Relaxed structures: amorphous Ge25Sb11Si5Se59

A learned potential made each cell by melting and quenching, and DFT then relaxed it at 0 K.

A cell of the glass, with its volume free (Ge24Sb10Se57Si5), relaxed in r2SCAN+rVV10:
96
Lattice="14.0219 0 0 0 14.0219 0 0 0 14.0219" pbc="T T T"
Ge 8.805 1.255 0.316
Se 11.395 10.403 0.448
Se 9.834 5.518 0.768
Si 0.569 8.423 1.006
Sb 13.057 0.546 1.239
Se 7.067 2.99 1.211
Se 2.42 7.112 1.315
Se 12.637 7.299 1.313
Si 3.063 1.793 1.717
Ge 1.59 4.948 1.808
Se 4.936 0.518 2.022
Se 3.729 3.988 1.998
Se 9.2 12.575 1.999
Se 11.593 2.509 2.088
Se 8.521 8.753 2.334
Se 0.799 10.292 2.266
Si 10.052 10.464 2.288
Ge 8.732 4.212 2.878
Sb 3.383 12.62 2.929
Se 1.34 1.319 3.049
Se 5.083 10.624 2.993
Se 6.954 5.97 3.199
Ge 13.042 6.833 3.603
Se 0.281 4.768 3.83
Se 8.5 1.291 4.18
Ge 9.69 8.169 4.307
Se 11.08 10.108 4.335
Se 10.903 6.111 4.435
Se 11.839 13.641 4.482
Se 2.604 8.045 4.799
Se 5.126 2.924 5.049
Si 5.525 11.332 5.098
Sb 0.16 8.723 5.181
Se 7.825 11.611 5.238
Se 4.214 13.16 5.384
Sb 6.074 5.357 5.508
Sb 10.676 1.657 5.614
Ge 7.169 2.211 5.908
Sb 13.667 12.616 6.048
Sb 2.174 5.847 6.133
Se 8.392 7.807 6.273
Se 8.166 4.234 6.684
Se 13.888 6.738 6.935
Se 5.219 9.886 6.865
Ge 7.572 9.936 6.898
Sb 9.502 13.626 7.378
Se 7.031 0.554 7.643
Se 13.774 0.591 7.691
Se 12.054 11.314 7.74
Se 2.087 11.547 7.77
Se 3.388 1.341 7.987
Se 3.189 7.305 8.218
Se 11.505 3.846 8.527
Se 11.037 7.777 8.542
Ge 1.825 13.729 8.639
Se 5.174 3.981 8.994
Se 1.198 4.387 8.973
Se 8.194 10.644 9.125
Ge 13.182 9.467 9.218
Se 6.537 7.482 9.594
Se 10.185 0.373 9.75
Ge 4.607 6.134 9.765
Ge 12.257 12.857 9.824
Ge 7.889 1.931 9.851
Ge 10.365 5.648 9.936
Ge 1.395 6.801 9.999
Ge 9.899 9.221 10.009
Sb 3.114 2.815 10.111
Ge 1.323 10.955 10.082
Ge 13.113 3.941 10.193
Se 3.383 9.694 10.546
Se 6.145 0.616 10.947
Se 1.922 13.243 10.942
Se 11.692 10.512 10.979
Se 13.686 1.843 11.18
Se 12.395 5.78 11.459
Se 3.23 6.035 11.659
Ge 4.777 11.587 11.781
Ge 7.02 7.76 11.899
Se 9.369 8.066 12.053
Se 9.214 2.797 12.301
Se 8.632 11.81 12.359
Se 0.431 9.159 12.883
Ge 3.359 8.964 12.992
Se 6.274 5.817 13.093
Se 5.979 9.553 13.064
Se 11.407 13.973 13.102
Sb 6.849 13.56 13.198
Se 2.688 1.366 13.515
Ge 0.426 2.081 13.491
Ge 8.081 4.414 13.629
Ge 11.483 3.681 13.917
Se 0.308 4.459 13.87
Se 3.315 11.449 13.871
Si 10.183 12.269 13.937
Ge 0.728 11.454 13.984

A cell of the glass, with its volume free (Ge25Sb12Se59Si5), relaxed in r2SCAN+rVV10:
101
Lattice="14.3402 0 0 0 14.3402 0 0 0 14.3402" pbc="T T T"
Ge 6.311 3.815 0.038
Se 12.741 2.899 0.132
Se 9.719 5.225 0.283
Ge 10.054 10.649 0.339
Se 13.409 6.627 0.376
Se 1.487 10.07 0.404
Se 8.955 8.588 0.527
Sb 6.524 9.391 0.98
Se 8.932 12.508 1.234
Se 12.193 10.621 1.377
Se 0.169 13.761 1.392
Sb 2.32 0.858 1.497
Se 5.538 13.064 1.686
Ge 1.333 11.808 2.131
Se 9.124 1.92 2.169
Se 5.336 2.945 2.193
Se 2.73 5.828 2.281
Se 6.542 7.2 2.332
Ge 9.965 4.156 2.41
Ge 1.232 8.629 2.67
Sb 12.718 6.975 2.928
Sb 7.342 11.367 2.958
Sb 3.443 13.112 3.201
Si 7.307 2.821 3.296
Se 12.159 4.453 3.314
Ge 4.37 7.204 3.272
Se 3.546 9.41 3.332
Se 12.404 0.833 3.608
Se 0.221 10.693 3.847
Se 8.208 4.842 3.889
Se 9.603 9.893 4.125
Ge 3.085 4.415 4.346
Ge 10.492 7.497 4.65
Ge 13.983 13.754 4.879
Se 6.492 1.586 5.024
Se 9.362 13.515 5.013
Se 1.382 1.408 5.183
Si 11.031 0.593 5.399
Se 0.815 5.281 5.421
Se 4.647 6.164 5.399
Se 5.938 10.07 5.472
Ge 10.914 11.645 5.724
Se 12.497 8.458 5.81
Se 10.221 2.635 6.007
Sb 13.776 3.089 6.05
Ge 8.217 9.767 6.146
Ge 8.021 2.132 6.754
Se 4.15 13.552 6.786
Se 7.992 7.53 6.893
Se 12.552 14.22 7.018
Ge 5.509 8.259 7.161
Se 2.509 9.848 7.294
Se 3.978 2.915 7.375
Sb 2.326 0.925 7.622
Se 11.089 5.498 7.592
Se 9.37 11.095 7.639
Se 7.462 4.23 7.761
Ge 1.647 5.19 7.819
Si 12.225 7.413 7.818
Se 8.03 0.268 8.219
Ge 3.697 11.713 8.198
Se 0.188 3.273 8.505
Se 0.01 7.124 8.701
Se 5.909 11.016 8.826
Ge 9.495 6.747 9.112
Sb 0.865 10.12 9.31
Se 11.174 8.6 9.411
Sb 11.359 1.354 9.529
Se 4.212 6.288 9.711
Ge 6.625 3.501 9.857
Sb 3.941 3.382 9.998
Se 2.296 12.282 10.005
Se 10.656 13.233 10.041
Ge 7.236 1.145 10.278
Se 4.8 0.604 10.476
Se 13.425 1.299 11.125
Se 7.306 8.576 11.121
Ge 13.617 7.015 11.239
Sb 5.305 10.282 11.232
Se 11.81 5.23 11.378
Ge 5.918 6.71 11.427
Se 2.046 8.992 11.42
Si 2.741 6.819 11.515
Se 7.48 4.93 11.575
Se 1.133 5.313 11.747
Se 9.972 2.325 11.782
Se 13.993 11.968 12.136
Ge 11.727 12.584 12.058
Ge 8.581 0.119 12.192
Se 10.389 10.637 12.317
Se 6.461 12.183 12.565
Ge 4.792 1.238 12.806
Si 11.939 1.603 12.815
Se 4.064 3.431 13.169
Se 4.323 6.956 13.209
Se 3.069 14.076 13.545
Sb 13.43 9.764 13.564
Ge 11.926 5.063 13.725
Se 6.925 1.269 13.853
Se 11.406 14.043 13.934
Ge 4.51 11.857 14.073

A cell of the glass, with its volume free (Ge25Sb10Se58Si5), relaxed in r2SCAN+rVV10:
98
Lattice="14.1947 0 0 0 14.1947 0 0 0 14.1947" pbc="T T T"
Se 3.094 3.704 0.039
Se 11.888 8.73 0.203
Se 1.663 6.837 0.294
Se 4.341 9.508 0.404
Ge 5.099 2.669 0.565
Se 0.807 10.344 0.807
Se 9.737 2.35 0.943
Sb 2.764 12.107 0.877
Se 11.453 12.36 1.058
Si 2.318 8.742 1.258
Ge 6.959 5.907 1.443
Se 7.213 11.807 1.419
Ge 0.2 4.901 1.624
Ge 3.505 5.606 1.612
Se 9.379 6.13 1.557
Se 4.706 0.607 1.712
Ge 7 14.121 1.825
Ge 11.709 10.196 2.079
Se 0.882 13.708 2.084
Se 6.326 3.789 2.322
Se 6.413 7.902 2.573
Ge 9.276 12.206 2.72
Se 13.174 2.655 2.791
Se 12.716 6.354 2.97
Ge 1.59 2.329 3.087
Se 9.696 9.793 3.276
Se 1.951 4.903 3.529
Se 2.603 8.481 3.504
Ge 3.288 10.853 3.653
Se 13.38 10.149 3.758
Ge 8.136 0.697 4.017
Si 12.321 4.344 4.097
Se 10.076 4.086 4.247
Ge 0.864 13.399 4.443
Ge 10.388 1.713 4.848
Se 5.619 10.217 4.75
Sb 5.452 7.57 4.959
Se 12.777 13.373 5.04
Se 6.19 1.581 5.308
Sb 13.897 7.055 5.339
Se 8.365 12.869 5.341
Se 1.497 1.32 5.45
Se 1.843 11.499 5.487
Sb 6.865 4.39 5.665
Ge 12.99 1.488 5.847
Sb 11.604 10.358 5.787
Se 7.881 7.059 5.869
Se 13.354 4.64 6.097
Se 11.512 7.787 6.188
Se 4.663 12.97 6.644
Se 4.546 4.543 6.827
Si 5.366 10.889 6.971
Se 9.62 1.793 7.211
Sb 6.992 14.144 7.215
Ge 8.411 3.768 7.744
Se 13.441 10.512 8.014
Se 7.378 10.586 8.008
Se 1.024 7.301 8.236
Se 3.95 9.557 8.15
Ge 8.669 7.559 8.281
Ge 12.789 0.731 8.367
Se 1.28 3.307 8.485
Se 10.933 13.349 8.47
Se 9.833 5.353 8.718
Se 0.713 13.658 8.772
Se 4.115 1.055 8.93
Ge 4.81 3.338 8.873
Sb 12.619 8.254 9.162
Si 1.881 1.287 9.392
Se 7.045 2.808 9.442
Se 6.559 7.012 9.518
Ge 5.923 9.29 9.483
Ge 11.91 11.612 9.67
Se 10.404 9.875 9.951
Se 12.516 1.977 10.457
Si 1.878 3.84 10.641
Ge 1.256 7.378 10.576
Se 4.009 4.67 10.671
Sb 10.092 1.995 11.202
Se 3.483 7.91 11.286
Se 13.9 8.928 11.376
Se 6.018 10.474 11.524
Se 1.702 1.79 11.633
Se 0.491 5.325 11.588
Sb 8.095 5.323 11.827
Se 12.73 12.278 11.811
Se 9.864 7.226 11.901
Se 2.576 12.066 12.246
Ge 3.773 10.076 12.294
Se 9.168 13.885 12.334
Se 6.467 2.301 12.856
Ge 10.705 11.468 12.93
Ge 11.813 2.062 13.433
Se 6.318 6.439 13.433
Se 12.079 4.582 13.611
Ge 9.762 4.469 13.895
Ge 8.07 0.974 14.039
Sb 9.309 8.355 14.152

A cell of the glass, with its volume free (Ge25Sb12Se60Si5), relaxed in r2SCAN+rVV10:
102
Lattice="14.4299 0 0 0 14.4299 0 0 0 14.4299" pbc="T T T"
Ge 6.83 12.115 0.156
Se 5.578 3.29 0.276
Se 9.217 11.938 0.287
Ge 13.443 2.205 0.444
Se 8.822 5.495 0.52
Se 13.452 10.566 0.543
Se 0.378 4.08 1.006
Sb 6.302 5.576 1.275
Se 2.009 8.05 1.429
Se 10.365 8.685 1.696
Se 9.007 1.804 1.944
Se 12.709 0.518 2.028
Ge 6.749 2.458 2.148
Se 5.934 11.473 2.23
Se 1.832 0.866 2.496
Si 1.23 3.046 2.833
Se 11.351 4.957 3.039
Se 0.913 11.715 3.027
Se 5.488 0.649 3.124
Sb 9.444 6.623 3.059
Se 13.852 7.472 3.392
Se 3.226 3.954 3.51
Se 6.772 4.37 3.567
Ge 11.96 9.268 3.603
Si 3.574 1.695 3.745
Sb 8.075 11.156 3.724
Se 11.583 12.406 3.711
Sb 2.715 10.324 4.213
Ge 13.109 1.166 4.309
Se 8.342 13.572 4.44
Se 14.247 3.218 4.627
Ge 13.689 12.012 4.736
Se 10.838 1.552 5.039
Ge 0.72 8.667 5.049
Ge 12.368 6.019 5.057
Se 10.635 7.865 5.258
Se 6.188 10.464 5.433
Ge 10.434 13.371 5.743
Se 14.156 14.094 5.828
Se 3.087 1.233 5.946
Se 1.191 6.631 6.177
Se 6.729 1.986 6.275
Se 13.666 10.174 6.277
Sb 4.49 13.445 6.337
Se 2.628 11.642 6.492
Se 4.887 6.68 6.732
Se 9.528 4.513 6.919
Ge 11.023 2.663 7.181
Se 9.561 10.263 7.247
Ge 4.87 3.351 7.273
Ge 7.306 11.008 7.429
Si 2.857 6.788 7.725
Si 8.086 2.933 7.814
Se 13.166 3.15 7.92
Se 7.902 13.245 8.141
Se 9.656 1.555 8.785
Se 8.076 7.277 8.836
Se 11.89 12.873 8.768
Se 13.003 6.806 8.931
Se 5.836 10.126 9.015
Ge 9.74 11.91 8.971
Se 4.359 13.749 9.022
Se 2.342 5 9.074
Ge 5.71 6.444 9.141
Se 2.638 8.545 9.161
Ge 3.634 1.891 9.327
Se 6.574 3.73 9.306
Se 0.787 11.755 9.288
Se 1.194 1.184 9.454
Ge 11.189 8.368 9.816
Sb 12.172 4.619 9.944
Ge 2.133 13.512 10.014
Ge 8.786 5.406 10.396
Ge 7.433 9.09 10.536
Sb 1.424 6.868 10.774
Sb 13.198 12.148 10.927
Se 9.322 10.903 11.042
Se 13.098 9.553 11.088
Ge 13.634 1.698 11.218
Se 14.198 4.071 11.503
Se 4.236 2.329 11.632
Ge 5.484 7.706 11.653
Sb 7.356 0.157 11.803
Se 10.565 6.762 11.779
Se 6.972 5.795 12.161
Se 2.815 13.032 12.221
Se 8.358 2.487 12.344
Se 3.442 6.236 12.526
Se 1.766 9.561 12.671
Sb 9.903 13.521 12.813
Se 5.752 10.923 12.886
Se 0.292 0.784 13.342
Ge 8.491 7.448 13.311
Sb 3.141 0.854 13.431
Se 11.586 2.96 13.606
Sb 11.719 9.101 13.616
Se 13.433 7.16 13.852
Ge 3.43 8.302 13.906
Ge 5.893 8.748 13.98
Ge 9.687 1.496 14.075
Se 6.216 14.39 14.151
Si 0.422 8.85 14.416

A cell of the glass, with its volume free (Ge25Sb10Se58Si5), relaxed in r2SCAN+rVV10:
98
Lattice="14.2214 0 0 0 14.2214 0 0 0 14.2214" pbc="T T T"
Ge 10.049 2.831 0.216
Ge 0.764 12.512 0.571
Ge 0.469 5.074 0.674
Se 9.762 7.905 0.664
Se 12.353 5.216 0.849
Se 6.069 9.461 0.759
Ge 13.362 1.411 0.987
Sb 10.803 10.258 0.973
Se 1.762 10.407 1.09
Ge 0.058 8.766 1.222
Si 7.476 11.169 1.189
Se 7.905 2.094 1.368
Se 6.336 5.659 1.368
Se 0.961 2.955 1.628
Se 6.317 13.052 1.756
Se 1.239 6.885 2.142
Se 11.542 2.239 2.412
Se 14.085 13.742 2.375
Sb 9.927 0.146 2.627
Ge 7.417 3.988 2.674
Se 9.046 10.823 2.844
Se 12.711 9.465 2.876
Sb 4.196 5.012 2.965
Se 9.428 4.852 3.642
Se 3.017 12.365 3.854
Ge 12.555 7.065 3.953
Sb 5.577 11.893 3.979
Se 5.752 3.342 4.237
Se 6.883 8.05 4.315
Se 11.636 13.093 4.359
Se 2.469 1.624 4.641
Se 8.864 1.264 4.765
Se 1.686 4.798 4.892
Ge 4.881 6.827 4.865
Ge 8.663 6.653 5.003
Se 10.493 8.207 5.148
Se 3.121 8.435 5.085
Si 3.547 13.979 5.377
Se 5.81 14.054 5.388
Sb 13.668 1.206 5.912
Ge 1.568 6.879 6.04
Se 13.778 8.071 5.953
Ge 10.254 14.037 5.989
Se 12.105 4.81 6.458
Sb 0.558 12.782 6.693
Sb 2.648 3.169 6.804
Ge 9.938 3.629 6.85
Se 5.295 5.901 7.049
Se 11.849 10.833 6.983
Se 8.606 12.551 6.972
Ge 11.24 6.912 7.195
Se 8.804 6.024 7.322
Se 2.913 13.516 7.489
Se 11.58 0.988 7.564
Se 0.49 2.458 7.952
Se 4.047 9.56 8.138
Si 9.921 11.148 8.178
Se 1.912 6.408 8.359
Si 4.028 7.278 8.382
Se 8.66 9.317 8.484
Se 6.143 1.691 8.66
Ge 8.627 1.093 8.768
Ge 12.815 11.135 9.148
Se 14.161 13.047 9.185
Sb 6.132 13.248 9.216
Se 9.795 3.316 9.535
Ge 11.89 7.829 9.559
Se 13.916 9.138 9.664
Sb 7.573 4.586 9.974
Se 10.775 11.793 10.238
Se 12.695 5.745 10.275
Si 4.534 9.427 10.383
Se 4.77 7.141 10.543
Se 4.031 3.696 10.611
Ge 9.834 8.93 10.642
Se 8.086 13.899 10.781
Se 4.137 13.653 10.934
Se 6.398 10.598 10.958
Se 8.887 6.586 11.116
Ge 5.632 1.825 11.454
Se 0.806 1.925 11.816
Ge 10.844 5.124 11.779
Ge 1.484 13.713 11.783
Se 2.939 10.115 11.86
Se 7.495 3.615 12.39
Ge 2.604 3.274 12.465
Ge 12.473 0.745 12.815
Sb 4.68 11.832 12.8
Se 1.672 5.459 12.886
Se 13.365 12.556 13.031
Ge 5.342 4.782 13.12
Ge 7.761 9.052 13.072
Se 13.347 8.546 13.285
Ge 11.559 6.896 13.496
Se 8.67 11.419 13.482
Se 10.158 0.479 13.632
Se 4.315 2.647 14.022
Se 2.701 13.666 14.061

A cell of the glass, with its volume free (Ge25Sb12Se60Si5), relaxed in r2SCAN+rVV10:
102
Lattice="14.3201 0 0 0 14.3201 0 0 0 14.3201" pbc="T T T"
Se 9.364 5.727 0.136
Se 8.923 2.162 0.215
Ge 7.498 4.068 0.238
Se 6.155 13.115 0.218
Se 3.458 4.434 0.33
Se 7.626 8.951 0.599
Se 1.205 7.67 0.805
Ge 13.775 14.041 0.812
Sb 10.961 3.497 1.159
Se 13.388 11.786 1.464
Ge 1.709 0.395 1.647
Se 11.768 0.799 1.687
Ge 1.815 5.54 1.654
Ge 9.191 7.557 1.737
Se 4.727 7.968 1.653
Ge 4.151 10.334 1.869
Se 5.525 1.643 2.026
Se 13.869 4.703 2.012
Se 11.373 8.335 2.153
Sb 5.833 4.176 2.398
Se 1.865 2.359 2.968
Se 3.052 13.296 3.023
Sb 6.356 11.383 3.055
Se 2.437 9.988 3.514
Ge 8.415 1.004 3.577
Se 8.272 3.582 3.638
Si 12.608 11.949 3.614
Se 8.038 6.94 3.712
Ge 3.522 7.9 3.661
Se 10.287 11.906 3.664
Se 2.572 5.788 3.949
Ge 12.425 1.303 3.986
Sb 3.951 1.196 4.096
Ge 13.433 3.678 4.199
Ge 6.974 9.038 4.275
Se 11.327 4.822 4.636
Ge 11.57 8.646 4.586
Se 13.508 10.052 4.567
Se 13.689 13.69 4.656
Se 10.42 1.28 5.193
Se 5.287 12.113 5.306
Se 5.105 8.08 5.54
Si 10.213 10.415 5.453
Se 7.001 0.959 5.737
Ge 7.395 3.266 5.915
Ge 12.027 6.641 5.993
Se 8.138 9.84 6.207
Ge 0.373 4.152 6.327
Se 5.738 4.772 6.332
Se 1.738 0.95 6.536
Se 14.307 6.525 6.626
Ge 4.378 10.257 6.557
Ge 2.719 3.242 6.95
Se 2.096 10.046 6.908
Sb 9.102 13.253 6.876
Sb 8.192 6.305 7.323
Se 9.206 3.874 7.422
Se 10.937 11.32 7.385
Se 12.916 2.92 7.452
Se 3.242 6.644 8.023
Se 10.794 7.043 7.978
Se 13.93 12.865 8.065
Se 7.077 12.668 8.553
Se 9.986 0.616 8.682
Se 5.238 9.881 8.694
Sb 1.518 0.058 8.904
Ge 2.975 8.884 8.903
Se 13.84 9.209 9.318
Se 6.281 2.045 9.352
Se 2.271 3.33 9.385
Ge 7.848 0.245 9.638
Sb 14.102 2.486 9.692
Ge 4.397 5.418 9.811
Se 7.277 6.121 9.786
Si 13.966 11.4 9.833
Sb 13.255 5.337 10.038
Sb 8.114 3.684 10.171
Se 12.044 12.132 10.893
Ge 1.456 9.088 11.005
Se 1.529 11.677 11.035
Se 4.606 13.088 11.381
Se 4.124 7.085 11.585
Se 11.307 4.845 11.66
Se 7.014 10.545 11.767
Se 0.623 6.056 11.862
Se 10.326 8.604 11.916
Se 8.307 14.192 11.945
Se 11.47 1.025 12.194
Si 6.649 12.721 12.321
Sb 13.931 0.189 12.454
Se 6.274 3.924 12.508
Ge 11.746 10.426 12.506
Ge 12.173 3.103 13.098
Se 0.201 2.692 13.169
Se 13.827 9.629 13.237
Ge 8.838 9.978 13.16
Ge 5.205 6.112 13.49
Si 4.054 13.018 13.614
Sb 13.42 7.065 13.719
Se 2.808 0.603 13.8
Se 10.321 11.544 14.083
Se 2.997 11.075 14.213
